Relaxed structures from a DFT study of Cu on Ga's site at the Ga core of the 30° Shockley partial in GaAs (F-43m)

They can include metastable forms and reference structures, such as a clean host or a free molecule. Learned potentials proposed many of the starting structures, and made any amorphous part.

The defect in the dipole's cell (As288CuGa287), relaxed in r2SCAN:
576
Lattice="21.4436 -19.6645 0.9696 20.3312 19.6645 -0.8532 0 0 16.0337" pbc="T T T"
As 12.495 9.422 -0.377
Ga 28.724 10.219 -0.282
As 17.195 6.139 -0.192
As 24.151 6.12 -0.154
Ga 19.517 6.944 -0.157
Ga 26.457 6.933 -0.202
As 19.491 9.396 -0.171
As 26.426 9.385 -0.207
Ga 14.829 10.23 -0.249
Ga 21.807 10.207 -0.16
As 14.859 12.694 -0.243
Ga 17.26 3.686 -0.123
Ga 24.217 3.667 -0.099
As 21.809 12.662 -0.124
Ga 17.192 13.494 -0.139
Ga 24.118 13.477 -0.149
As 24.142 15.932 -0.073
As 17.267 15.949 -0.042
Ga 19.592 16.777 -0.02
As 12.97 -0.456 0.141
Ga 15.214 0.416 0.05
Ga 26.855 -2.863 0.224
As 31.698 -3.514 0.332
Ga 12.988 -2.918 0.289
Ga 31.62 -5.988 0.446
Ga 10.731 -6.309 0.474
As 10.759 -3.898 0.479
As 8.394 -7.011 0.599
Ga 6.103 -2.9 0.723
Cu 34.001 -2.812 0.843
As 6.144 -0.425 0.863
Ga 3.906 0.446 0.971
As 41.23 -0.424 1.108
Ga 38.937 0.405 1.173
As 4.224 2.889 1.208
Ga 6.585 3.695 1.268
As 34.148 -0.476 1.421
As 6.642 6.154 1.366
Ga 34.484 3.734 1.528
Ga 8.987 6.948 1.548
As 34.527 6.179 1.551
Ga 11.333 10.296 1.592
As 11.428 2.814 1.68
As 32.195 2.967 1.683
As 13.689 6.14 1.711
Ga 29.908 6.989 1.68
As 29.892 9.429 1.7
As 9.585 -0.621 1.767
Ga 13.743 3.682 1.792
As 27.621 6.131 1.794
Ga 16.016 6.955 1.796
As 16.001 9.416 1.768
As 22.963 9.388 1.84
Ga 18.33 10.218 1.83
Ga 25.272 10.2 1.806
As 25.265 12.652 1.836
As 18.431 2.859 1.905
As 25.38 2.852 1.909
Ga 20.745 3.671 1.916
Ga 27.678 3.674 1.854
As 20.68 6.123 1.856
Ga 22.993 6.935 1.851
As 18.346 12.673 1.867
Ga 20.665 13.49 1.891
As 23.216 -0.422 2.043
As 30.036 -0.404 1.963
Ga 25.519 0.398 2.005
As 20.718 15.946 1.979
Ga 23.032 16.776 1.961
As 16.276 -0.415 2.111
Ga 11.767 0.399 2.075
Ga 18.574 0.409 2.065
As 18.734 -16.793 2.224
Ga 21.045 -15.958 2.184
As 21.04 -3.687 2.186
Ga 16.409 -2.869 2.216
Ga 23.353 -2.873 2.186
Ga 30.394 -2.826 2.248
As 21.108 -13.503 2.258
Ga 16.498 -12.678 2.323
Ga 23.428 -12.682 2.263
As 16.502 -10.226 2.342
As 23.451 -10.226 2.288
Ga 18.811 -9.41 2.294
Ga 25.777 -9.409 2.326
As 18.788 -6.957 2.274
As 25.77 -6.954 2.297
Ga 21.1 -6.141 2.254
As 14.116 -3.706 2.308
As 28.056 -3.672 2.266
Ga 14.156 -6.162 2.355
Ga 28.098 -6.125 2.357
Ga 9.559 -3.011 2.411
Ga 32.171 0.623 2.427
As 30.456 -10.237 2.47
Ga 11.877 -9.448 2.474
As 11.863 -7.004 2.5
As 32.792 -6.883 2.489
Ga 7.236 -6.203 2.618
Ga 35.122 -6.05 2.67
As 7.254 -3.757 2.673
Ga 7.498 0.418 2.749
As 35.226 -3.543 2.761
Ga 37.58 -2.866 2.949
As 2.839 -0.423 2.98
Ga 0.555 0.424 3.043
As 37.801 -0.414 3.173
Ga 35.511 0.389 3.281
As 7.798 2.833 3.26
As 35.621 2.873 3.491
Ga 10.172 3.597 3.605
As 10.166 6.085 3.586
Ga 33.378 6.98 3.575
As 12.492 9.431 3.627
Ga 31.083 3.829 3.698
As 31.052 6.248 3.685
Ga 12.493 6.951 3.686
Ga 28.738 10.219 3.724
Ga 14.817 10.263 3.739
As 14.833 12.748 3.749
As 14.925 2.858 3.84
As 28.837 2.856 3.847
As 17.189 6.132 3.815
Ga 26.465 6.945 3.803
As 19.492 9.396 3.836
As 26.433 9.396 3.799
Ga 21.81 10.21 3.848
As 21.916 2.852 3.929
Ga 17.252 3.676 3.888
Ga 24.22 3.668 3.907
As 24.16 6.122 3.853
Ga 19.513 6.94 3.852
As 21.821 12.667 3.882
Ga 17.18 13.503 3.866
Ga 24.134 13.488 3.858
As 24.186 15.947 3.934
Ga 22.06 0.401 4.038
Ga 28.906 0.375 3.983
As 17.255 15.956 3.985
Ga 19.579 16.782 4.001
As 19.765 -0.418 4.059
As 26.62 -0.424 4.056
Ga 15.056 0.412 4.084
As 22.188 -16.78 4.182
Ga 17.587 -15.963 4.248
Ga 24.516 -15.948 4.189
As 17.576 -3.692 4.216
As 24.532 -3.692 4.212
Ga 19.878 -2.871 4.181
Ga 26.854 -2.868 4.238
As 12.732 -0.435 4.198
As 17.643 -13.504 4.311
As 24.588 -13.494 4.27
Ga 19.953 -12.683 4.271
Ga 26.92 -12.677 4.33
As 19.967 -10.227 4.295
As 26.955 -10.216 4.344
Ga 22.284 -9.41 4.289
As 15.328 -6.968 4.344
As 22.266 -6.956 4.267
Ga 17.631 -6.145 4.28
Ga 24.589 -6.144 4.286
Ga 12.941 -2.885 4.301
As 13.05 -10.247 4.446
Ga 15.349 -9.418 4.358
Ga 29.29 -9.392 4.447
As 29.306 -6.919 4.39
As 31.67 -3.561 4.363
Ga 10.673 -6.146 4.491
Ga 31.639 -6.04 4.472
As 10.639 -3.665 4.503
As 8.386 -6.996 4.607
Ga 6.173 -2.901 4.726
Ga 34.054 -2.812 4.81
As 6.42 -0.436 4.82
Ga 4.094 0.419 4.943
Ga 32.243 0.652 4.903
As 41.166 -0.42 5.139
Ga 38.882 0.425 5.22
As 4.251 2.876 5.207
As 34.376 -0.413 5.317
Ga 6.598 3.682 5.262
As 6.649 6.144 5.363
Ga 34.508 3.754 5.514
As 34.537 6.194 5.562
Ga 8.989 6.94 5.551
Ga 11.329 10.272 5.609
As 11.385 2.791 5.711
As 32.225 2.98 5.659
As 13.675 6.125 5.721
Ga 29.904 6.995 5.717
As 29.891 9.434 5.719
Ga 13.722 3.659 5.808
Ga 27.669 3.68 5.833
As 27.616 6.136 5.803
Ga 16.004 6.954 5.794
As 15.99 9.421 5.76
As 22.962 9.385 5.847
Ga 18.324 10.214 5.832
Ga 25.271 10.195 5.815
As 18.437 2.858 5.908
As 25.373 2.853 5.919
Ga 20.749 3.67 5.922
As 20.682 6.123 5.861
Ga 22.995 6.933 5.855
As 25.261 12.645 5.85
As 18.342 12.671 5.866
Ga 20.665 13.489 5.891
As 30.228 -0.352 5.958
Ga 18.592 0.408 6.036
Ga 25.48 0.399 6.046
As 20.725 15.944 5.981
Ga 23.04 16.782 5.957
As 16.301 -0.421 6.057
As 23.189 -0.424 6.072
As 18.724 -16.779 6.241
Ga 21.039 -15.951 6.199
As 21.039 -3.687 6.201
Ga 16.41 -2.874 6.208
Ga 23.352 -2.874 6.197
As 21.106 -13.497 6.268
Ga 16.506 -12.667 6.331
Ga 23.425 -12.673 6.274
As 23.453 -10.218 6.297
Ga 18.813 -9.405 6.306
Ga 25.78 -9.402 6.337
As 18.788 -6.953 6.288
As 25.779 -6.945 6.306
Ga 14.161 -6.165 6.349
Ga 21.1 -6.14 6.266
As 14.119 -3.712 6.286
As 28.08 -3.656 6.275
Ga 30.412 -2.786 6.295
Ga 11.625 0.387 6.271
As 16.505 -10.218 6.355
As 11.866 -7.008 6.442
Ga 28.109 -6.117 6.368
As 30.453 -10.249 6.478
Ga 11.877 -9.451 6.45
As 32.79 -6.918 6.522
Ga 7.231 -6.216 6.637
Ga 9.526 -3.01 6.629
Ga 35.129 -6.128 6.745
As 7.228 -3.775 6.719
As 35.179 -3.671 6.861
As 2.878 -0.415 6.921
Ga 37.531 -2.871 6.961
Ga 0.589 0.423 7.003
Ga 7.352 0.436 6.951
As 37.714 -0.413 7.215
As 9.517 -0.615 7.258
As 7.758 2.856 7.289
Ga 35.418 0.445 7.369
As 35.603 2.902 7.508
Ga 10.148 3.61 7.628
As 10.155 6.089 7.599
Ga 33.371 6.989 7.585
As 12.493 9.415 7.64
Ga 31.081 3.726 7.693
As 31.069 6.178 7.69
Ga 12.488 6.942 7.698
Ga 28.725 10.217 7.735
As 14.946 2.857 7.845
As 28.81 2.882 7.846
As 17.192 6.14 7.814
Ga 26.457 6.934 7.815
As 19.489 9.396 7.841
As 26.427 9.385 7.81
Ga 14.828 10.224 7.762
As 14.855 12.685 7.781
Ga 28.994 0.436 7.924
As 21.911 2.851 7.941
Ga 17.258 3.687 7.887
Ga 24.216 3.668 7.917
As 24.151 6.12 7.863
Ga 19.515 6.943 7.856
Ga 21.806 10.207 7.854
As 21.808 12.661 7.889
Ga 17.188 13.49 7.874
Ga 24.118 13.477 7.866
As 24.142 15.931 7.946
As 26.694 -0.411 8.033
As 17.252 15.945 7.975
Ga 19.584 16.778 8.003
As 19.719 -0.415 8.077
Ga 15.214 0.416 8.066
Ga 22.022 0.398 8.057
As 22.196 -16.782 8.184
Ga 24.524 -15.953 8.189
As 17.558 -3.686 8.226
As 24.541 -3.684 8.217
Ga 19.863 -2.867 8.189
Ga 26.864 -2.86 8.242
As 12.969 -0.456 8.158
Ga 17.581 -15.957 8.265
As 17.641 -13.501 8.323
As 24.59 -13.498 8.271
Ga 19.952 -12.681 8.282
Ga 26.924 -12.691 8.332
As 19.97 -10.226 8.305
Ga 22.286 -9.408 8.299
As 22.272 -6.953 8.275
Ga 17.619 -6.14 8.29
Ga 24.594 -6.138 8.294
Ga 12.988 -2.919 8.306
As 26.953 -10.227 8.352
Ga 15.338 -9.415 8.368
As 15.312 -6.962 8.356
As 29.295 -6.931 8.405
As 31.641 -3.582 8.4
As 13.03 -10.225 8.457
Ga 29.286 -9.404 8.457
Ga 10.732 -6.311 8.492
Ga 31.626 -6.063 8.495
As 10.76 -3.9 8.497
As 8.395 -7.012 8.616
Ga 6.104 -2.901 8.741
Ga 33.994 -2.809 8.875
As 6.143 -0.426 8.881
Ga 3.905 0.444 8.991
As 41.227 -0.423 9.125
Ga 38.936 0.409 9.193
As 4.221 2.886 9.227
As 34.168 -0.375 9.326
Ga 6.582 3.69 9.286
As 6.637 6.147 9.384
Ga 34.486 3.738 9.547
As 34.527 6.181 9.57
Ga 8.982 6.935 9.568
Ga 11.328 10.26 9.62
As 11.426 2.811 9.697
As 32.188 2.983 9.706
As 13.688 6.135 9.728
Ga 29.907 6.99 9.7
As 29.892 9.43 9.719
As 9.585 -0.623 9.784
Ga 13.741 3.679 9.809
As 27.62 6.132 9.812
Ga 16.018 6.946 9.806
As 16.004 9.399 9.777
Ga 18.328 10.212 9.843
Ga 25.271 10.2 9.822
As 18.429 2.862 9.919
As 25.378 2.853 9.926
Ga 20.743 3.672 9.931
Ga 27.676 3.675 9.871
As 20.678 6.125 9.871
Ga 22.992 6.935 9.867
As 22.962 9.388 9.855
As 18.346 12.667 9.878
As 25.265 12.651 9.852
Ga 20.664 13.486 9.905
As 30.041 -0.411 9.979
Ga 25.513 0.4 10.024
As 20.711 15.942 9.998
Ga 23.027 16.775 9.979
As 16.275 -0.414 10.127
As 23.212 -0.421 10.06
Ga 11.767 0.398 10.091
Ga 18.573 0.411 10.081
As 18.73 -16.792 10.243
Ga 21.042 -15.959 10.204
As 21.038 -3.687 10.201
Ga 16.408 -2.868 10.232
Ga 23.35 -2.873 10.198
As 21.107 -13.504 10.275
Ga 16.498 -12.675 10.342
Ga 23.426 -12.684 10.281
As 23.449 -10.228 10.305
Ga 18.81 -9.408 10.311
Ga 25.774 -9.413 10.344
As 18.787 -6.955 10.291
As 25.766 -6.957 10.315
Ga 21.099 -6.139 10.27
As 14.117 -3.706 10.325
As 28.049 -3.679 10.29
Ga 30.373 -2.826 10.334
As 16.502 -10.224 10.36
Ga 14.157 -6.162 10.373
Ga 28.093 -6.134 10.383
Ga 9.56 -3.012 10.428
Ga 32.171 0.642 10.416
As 30.449 -10.254 10.491
Ga 11.878 -9.45 10.495
As 11.864 -7.005 10.519
As 32.791 -6.931 10.535
Ga 7.236 -6.204 10.635
Ga 35.135 -6.15 10.748
As 7.255 -3.759 10.69
Ga 7.497 0.415 10.767
As 35.183 -3.696 10.872
Ga 37.54 -2.902 10.964
As 2.833 -0.425 10.999
Ga 0.547 0.417 11.064
As 37.792 -0.449 11.178
Ga 35.509 0.344 11.298
As 7.797 2.829 11.278
As 35.613 2.837 11.502
Ga 10.17 3.591 11.623
As 10.163 6.076 11.605
Ga 33.38 6.969 11.597
Ga 31.079 3.832 11.717
As 31.05 6.249 11.708
Ga 12.491 6.937 11.706
As 12.493 9.41 11.653
Ga 28.737 10.219 11.742
As 17.188 6.13 11.833
Ga 26.463 6.946 11.82
As 26.432 9.397 11.816
Ga 14.83 10.211 11.768
As 14.86 12.663 11.78
As 14.925 2.858 11.857
As 21.914 2.853 11.946
As 28.834 2.855 11.863
Ga 17.251 3.676 11.905
Ga 24.218 3.669 11.924
As 24.157 6.123 11.869
Ga 19.511 6.94 11.868
As 19.491 9.395 11.852
Ga 21.809 10.209 11.863
As 21.82 12.666 11.898
Ga 17.184 13.483 11.884
Ga 24.133 13.486 11.874
As 24.186 15.946 11.949
Ga 28.905 0.373 12.001
As 17.23 15.935 11.999
Ga 19.558 16.769 12.018
As 19.763 -0.417 12.076
As 26.618 -0.425 12.069
Ga 15.056 0.413 12.102
Ga 22.058 0.402 12.055
As 22.182 -16.786 12.202
Ga 24.511 -15.953 12.208
As 17.575 -3.692 12.233
As 24.518 -3.695 12.225
Ga 19.876 -2.87 12.197
As 12.732 -0.435 12.215
Ga 17.573 -15.976 12.268
As 17.638 -13.515 12.328
As 24.583 -13.498 12.288
Ga 19.947 -12.689 12.288
Ga 26.915 -12.683 12.347
As 19.963 -10.232 12.312
Ga 22.279 -9.414 12.306
As 22.261 -6.959 12.283
Ga 17.63 -6.145 12.297
Ga 24.581 -6.147 12.303
Ga 12.941 -2.885 12.318
Ga 26.834 -2.871 12.255
As 26.949 -10.223 12.363
Ga 15.348 -9.42 12.376
As 15.327 -6.97 12.362
As 29.295 -6.932 12.413
As 31.643 -3.584 12.416
As 13.052 -10.255 12.468
Ga 29.283 -9.402 12.467
Ga 10.673 -6.146 12.509
Ga 31.629 -6.064 12.504
As 10.639 -3.665 12.52
As 8.386 -6.996 12.625
Ga 6.173 -2.902 12.741
As 6.419 -0.438 12.837
Ga 34.027 -2.887 12.917
Ga 32.244 0.618 12.904
Ga 4.092 0.417 12.96
As 41.15 -0.43 13.157
Ga 38.857 0.398 13.24
As 4.25 2.874 13.224
As 34.369 -0.466 13.328
Ga 6.598 3.68 13.279
As 6.647 6.141 13.38
Ga 34.505 3.71 13.532
As 34.537 6.161 13.584
Ga 8.987 6.937 13.568
Ga 11.325 10.271 13.625
As 11.385 2.789 13.729
As 32.218 2.952 13.669
As 13.676 6.121 13.743
Ga 29.902 6.995 13.736
As 29.89 9.434 13.738
Ga 13.722 3.656 13.827
Ga 27.668 3.68 13.849
As 27.615 6.136 13.819
Ga 16.009 6.943 13.822
As 15.998 9.402 13.793
Ga 25.27 10.196 13.832
As 18.436 2.859 13.927
As 25.372 2.852 13.935
Ga 20.748 3.671 13.939
As 20.681 6.123 13.879
Ga 22.994 6.934 13.873
As 22.961 9.386 13.864
Ga 18.326 10.211 13.853
As 25.259 12.646 13.867
As 18.347 12.666 13.887
Ga 20.666 13.485 13.91
As 30.222 -0.375 13.964
As 20.726 15.941 13.991
Ga 23.039 16.781 13.97
As 16.301 -0.421 14.074
As 23.189 -0.425 14.088
Ga 18.592 0.409 14.054
Ga 25.481 0.397 14.063
Ga 21.025 -15.962 14.218
As 21.035 -3.689 14.217
Ga 16.41 -2.874 14.226
Ga 23.346 -2.875 14.213
As 18.708 -16.802 14.259
As 21.098 -13.507 14.285
Ga 16.501 -12.681 14.348
Ga 23.418 -12.68 14.291
As 23.447 -10.225 14.313
Ga 18.81 -9.412 14.323
As 18.785 -6.958 14.305
As 25.768 -6.951 14.321
Ga 21.096 -6.143 14.283
As 14.119 -3.712 14.303
As 28.048 -3.662 14.282
Ga 11.625 0.387 14.289
As 16.502 -10.229 14.373
Ga 25.773 -9.408 14.355
Ga 14.161 -6.166 14.366
Ga 28.095 -6.12 14.387
Ga 30.378 -2.816 14.356
As 30.451 -10.253 14.496
Ga 11.877 -9.452 14.467
As 11.866 -7.009 14.459
As 32.794 -6.923 14.543
Ga 9.525 -3.01 14.645
Ga 7.229 -6.215 14.654
Ga 35.148 -6.144 14.729
As 7.228 -3.775 14.735
As 2.875 -0.416 14.936
As 35.129 -3.724 14.976
Ga 37.479 -2.929 14.988
Ga 0.583 0.419 15.016
Ga 7.353 0.437 14.967
As 37.705 -0.456 15.243
As 9.518 -0.615 15.274
As 7.76 2.858 15.306
Ga 35.396 0.334 15.423
As 35.58 2.835 15.542
Ga 10.149 3.612 15.645
As 10.156 6.092 15.616
Ga 33.371 6.98 15.597
Ga 31.083 3.712 15.704
As 31.07 6.169 15.706
Ga 12.489 6.947 15.715
Ga 29.003 0.437 15.934
As 14.947 2.856 15.864
As 28.809 2.881 15.86
As 26.699 -0.413 16.048
As 21.911 2.85 15.958
As 19.72 -0.416 16.094
Ga 22.023 0.397 16.075
As 22.195 -16.785 16.198
Ga 24.523 -15.953 16.204
As 17.559 -3.688 16.244
As 24.533 -3.687 16.235
Ga 19.864 -2.869 16.208
Ga 17.559 -15.99 16.286
As 17.629 -13.523 16.34
As 24.589 -13.498 16.287
Ga 19.942 -12.695 16.3
Ga 26.924 -12.688 16.348
As 19.964 -10.236 16.321
Ga 22.281 -9.414 16.316
As 22.268 -6.958 16.292
Ga 17.618 -6.143 16.307
Ga 24.589 -6.141 16.311
As 26.954 -10.224 16.368
Ga 15.337 -9.419 16.384
As 15.312 -6.965 16.372
As 29.3 -6.919 16.413
As 13.029 -10.231 16.472
Ga 29.287 -9.393 16.47
